Relaxed surfaces of SrCoGa4 (Pmma)

Miller indices refer to the conventional cell with roughly a = 7.6 Å, b = 3.9 Å, c = 7.2 Å. A slab's termination, or an adsorbate's site, needn't be the most stable one. Unless it was free, the lattice is the bulk crystal's, which may come from another functional.

A (001) slab (4 Co, 16 Ga and 4 Sr atoms), relaxed in PBEsol:
24
Lattice="3.9402 0 0 0 7.6619 0 0 0 28.0966" pbc="T T F"
Sr 0 1.915 7.749
Ga 1.97 4.413 8.367
Ga 1.97 7.08 8.367
Co 0 5.746 9.179
Ga 1.97 1.915 10.14
Ga 0 3.847 10.463
Ga 0 7.645 10.463
Ga 1.97 5.746 10.834
Co 0 1.915 11.696
Ga 1.97 0.527 12.527
Ga 1.97 3.304 12.527
Sr 0 5.746 13.305
Sr 0 1.915 14.791
Ga 1.97 4.358 15.569
Ga 1.97 7.135 15.569
Co 0 5.746 16.4
Ga 1.97 1.915 17.263
Ga 0 0.016 17.634
Ga 0 3.815 17.634
Ga 1.97 5.746 17.956
Co 0 1.915 18.918
Ga 1.97 0.582 19.73
Ga 1.97 3.249 19.73
Sr 0 5.746 20.348

A (012) slab (8 Co, 32 Ga and 8 Sr atoms), relaxed in PBEsol:
48
Lattice="7.6619 0 0 0 10.6203 0 0 0 25.4008" pbc="T T F"
Ga 1.915 1.501 7.587
Co 1.915 3.802 8.074
Sr 1.915 8.765 8.079
Ga 3.972 2.981 8.574
Ga 7.521 2.981 8.574
Ga 0.509 5.693 8.571
Ga 3.322 5.693 8.571
Ga 4.426 0.27 8.816
Ga 7.067 0.27 8.816
Sr 5.746 7.79 9.209
Co 5.746 2.13 9.716
Ga 5.746 4.676 9.689
Ga 1.915 4.14 10.41
Co 1.915 6.718 10.471
Sr 1.915 1.07 10.77
Ga 0.527 8.668 11.145
Ga 3.304 8.668 11.145
Ga 3.86 5.846 11.368
Ga 7.633 5.846 11.368
Ga 4.384 3.053 11.57
Ga 7.109 3.053 11.57
Sr 5.746 0.041 11.927
Co 5.746 5.029 12.405
Ga 5.746 7.565 12.404
Ga 1.915 7.054 12.997
Co 1.915 9.59 12.996
Sr 1.915 3.957 13.474
Ga 0.553 0.945 13.831
Ga 3.278 0.945 13.831
Ga 0.029 8.772 14.032
Ga 3.802 8.772 14.032
Ga 4.358 5.951 14.255
Ga 7.135 5.951 14.255
Sr 5.746 2.929 14.631
Co 5.746 7.901 14.93
Ga 5.746 10.478 14.991
Co 1.915 1.869 15.685
Ga 1.915 9.943 15.712
Sr 1.915 6.828 16.192
Ga 0.595 3.728 16.585
Ga 3.236 3.728 16.585
Ga 0.141 1.018 16.827
Ga 3.69 1.018 16.827
Ga 4.34 8.925 16.83
Ga 7.153 8.925 16.83
Co 5.746 0.196 17.326
Sr 5.746 5.854 17.322
Ga 5.746 2.498 17.814

A (102) slab (16 Co, 64 Ga and 16 Sr atoms), relaxed in PBEsol:
96
Lattice="3.9402 0 0 0 33.7939 0 0 0 28.3319" pbc="T T F"
Ga 0 30.249 7.709
Ga 1.97 25.652 7.845
Ga 1.97 8.797 7.917
Ga 1.97 28.405 8.002
Ga 1.97 11.803 8.414
Ga 1.97 23.097 8.689
Ga 1.97 6.269 8.754
Co 0 7.875 8.999
Co 0 24.615 8.96
Sr 0 3.718 9.061
Sr 0 20.525 9.09
Ga 0 10.162 9.239
Ga 0 26.89 9.281
Sr 0 33.088 9.304
Sr 0 16.162 9.456
Co 0 12.394 9.742
Co 0 29.095 9.813
Ga 1.97 30.64 9.836
Ga 1.97 13.795 10.117
Ga 1.97 25.238 10.521
Ga 1.97 8.465 10.57
Ga 1.97 1.57 10.673
Ga 1.97 18.43 10.753
Ga 0 6.557 10.871
Ga 0 23.353 10.86
Ga 1.97 28.185 10.907
Ga 1.97 11.318 11.119
Ga 1.97 4.613 11.276
Ga 1.97 21.447 11.325
Ga 1.97 32.891 11.955
Co 0 0.676 12.137
Ga 1.97 15.998 12.071
Co 0 17.556 12.216
Ga 0 2.964 12.315
Ga 0 19.838 12.398
Sr 0 30.373 12.552
Co 0 5.23 12.737
Sr 0 13.483 12.662
Sr 0 26.308 12.715
Sr 0 9.406 12.783
Co 0 22.113 12.776
Ga 1.97 6.847 12.941
Ga 1.97 23.705 12.975
Ga 1.97 1.401 13.492
Ga 1.97 18.306 13.596
Ga 1.97 4.338 14.013
Ga 1.97 21.211 14.062
Ga 0 33.315 14.118
Ga 0 16.427 14.214
Ga 1.97 11.611 14.318
Ga 1.97 28.532 14.27
Ga 1.97 31.436 14.736
Ga 1.97 14.547 14.84
Ga 1.97 9.102 15.391
Ga 1.97 26.037 15.357
Sr 0 6.542 15.549
Co 0 10.719 15.595
Sr 0 23.434 15.616
Co 0 27.629 15.556
Sr 0 2.465 15.67
Sr 0 19.369 15.78
Ga 0 29.904 15.934
Ga 0 12.984 16.017
Co 0 32.186 16.116
Co 0 15.272 16.195
Ga 1.97 33.744 16.261
Ga 1.97 16.851 16.377
Ga 1.97 28.296 17.007
Ga 1.97 11.335 17.056
Ga 1.97 4.63 17.213
Ga 1.97 21.558 17.425
Ga 0 9.392 17.461
Ga 0 26.389 17.472
Ga 1.97 31.312 17.579
Ga 1.97 14.378 17.659
Ga 1.97 7.483 17.762
Ga 1.97 24.504 17.81
Ga 1.97 2.153 18.215
Ga 1.97 19.103 18.496
Co 0 20.647 18.519
Co 0 3.555 18.59
Sr 0 33.58 18.876
Sr 0 16.654 19.028
Ga 0 5.787 19.093
Ga 0 22.852 19.051
Sr 0 29.217 19.242
Co 0 8.074 19.333
Sr 0 12.23 19.271
Co 0 25.127 19.372
Ga 1.97 9.679 19.578
Ga 1.97 26.645 19.643
Ga 1.97 4.145 19.918
Ga 1.97 21.337 20.33
Ga 1.97 7.151 20.415
Ga 1.97 24.09 20.487
Ga 0 19.494 20.623

A (101) slab (8 Co, 32 Ga and 8 Sr atoms), relaxed in PBEsol:
48
Lattice="3.9402 0 0 0 20.9183 0 0 0 25.831" pbc="T T F"
Ga 0 18.436 7.765
Sr 0 0.588 8.341
Sr 0 10.903 8.565
Ga 1.97 6.068 8.774
Ga 1.97 16.359 8.811
Ga 1.97 3.13 9.045
Ga 1.97 13.515 9.143
Ga 1.97 19.095 9.527
Ga 1.97 8.583 9.602
Co 0 7.146 9.851
Co 0 17.464 9.938
Ga 0 4.836 10
Ga 0 15.187 10.187
Co 0 2.62 10.639
Co 0 12.976 10.784
Ga 1.97 1.091 10.937
Ga 1.97 11.499 11.075
Ga 1.97 17.089 11.448
Ga 1.97 6.637 11.466
Ga 1.97 3.78 11.725
Ga 1.97 14.144 11.862
Sr 0 19.677 12.145
Sr 0 9.2 12.207
Ga 0 2.075 12.837
Ga 0 12.464 12.994
Sr 0 5.339 13.624
Sr 0 15.78 13.686
Ga 1.97 0.396 13.969
Ga 1.97 10.759 14.106
Ga 1.97 7.902 14.365
Ga 1.97 18.368 14.383
Ga 1.97 3.04 14.756
Ga 1.97 13.448 14.894
Co 0 1.563 15.047
Co 0 11.92 15.192
Ga 0 20.271 15.644
Ga 0 9.703 15.831
Co 0 17.994 15.893
Co 0 7.394 15.98
Ga 1.97 5.956 16.229
Ga 1.97 16.363 16.304
Ga 1.97 1.024 16.688
Ga 1.97 11.41 16.786
Ga 1.97 19.099 17.02
Ga 1.97 8.471 17.057
Sr 0 3.636 17.266
Sr 0 13.952 17.491
Ga 0 17.022 18.066
